Relaxed point defects in AgGaTe2 (P-4m2)

Each is one defect in a periodic cell, named by the atoms that it adds and removes. Nearby atoms may have rearranged, and its site needn't be the most stable one. Unless it was free, the lattice is the bulk crystal's, which may come from another functional.

One Ag vacancy (Ag11Ga12Te24), relaxed in r2SCAN+rVV10:
47
Lattice="-4.3058 -8.6117 -6.5095 8.6117 -4.3058 -6.5095 -8.6117 8.6117 26.0378" pbc="T T T"
Ga 2.208 -10.766 -9.804
Te 2.132 -8.624 -8.215
Ag -0.119 -8.612 -6.621
Ag 4.297 -8.597 -6.504
Te -0.013 -6.494 -4.817
Te 4.313 -6.43 -4.81
Ga -2.216 -6.454 -3.291
Ga 2.147 -6.446 -3.262
Te -2.154 -4.307 -1.71
Te 2.097 -4.293 -1.7
Ag 4.26 -4.276 -0.006
Ag -0.033 -4.192 0.096
Te -0.001 -1.924 1.617
Te -4.306 -6.467 1.705
Te 0.016 -6.437 1.705
Te 4.29 -2.117 1.696
Ga 2.091 -2.157 3.221
Ga -2.095 -2.142 3.213
Ga -2.141 -6.457 3.255
Te -6.439 -4.304 4.807
Te -2.131 -4.291 4.794
Te -2.181 0.002 4.803
Te 2.162 -0.001 4.802
Ag -8.6 -4.306 6.52
Ag -4.28 -4.303 6.531
Ag -0.01 -0.014 6.491
Te -0.006 -2.162 8.231
Te -4.303 -2.13 8.215
Ga -6.452 -2.203 9.805
Ga -2.158 -2.215 9.806
Ga -2.167 2.142 9.766
Te -6.424 0.003 11.308
Te -2.166 -0.014 11.324
Ag -8.578 -0.015 13.019
Ag -4.297 -0.11 13.114
Te -4.31 -2.378 14.637
Te -8.609 -2.169 14.733
Te -4.289 2.132 14.726
Te 0.006 2.133 14.721
Ga -6.448 2.147 16.275
Ga -2.144 2.207 16.314
Te -6.411 4.306 17.836
Te -11 -0.006 17.906
Te -1.922 4.309 17.905
Ag -8.598 4.279 19.515
Ag -4.171 4.317 19.45
Ga -6.453 6.516 22.814
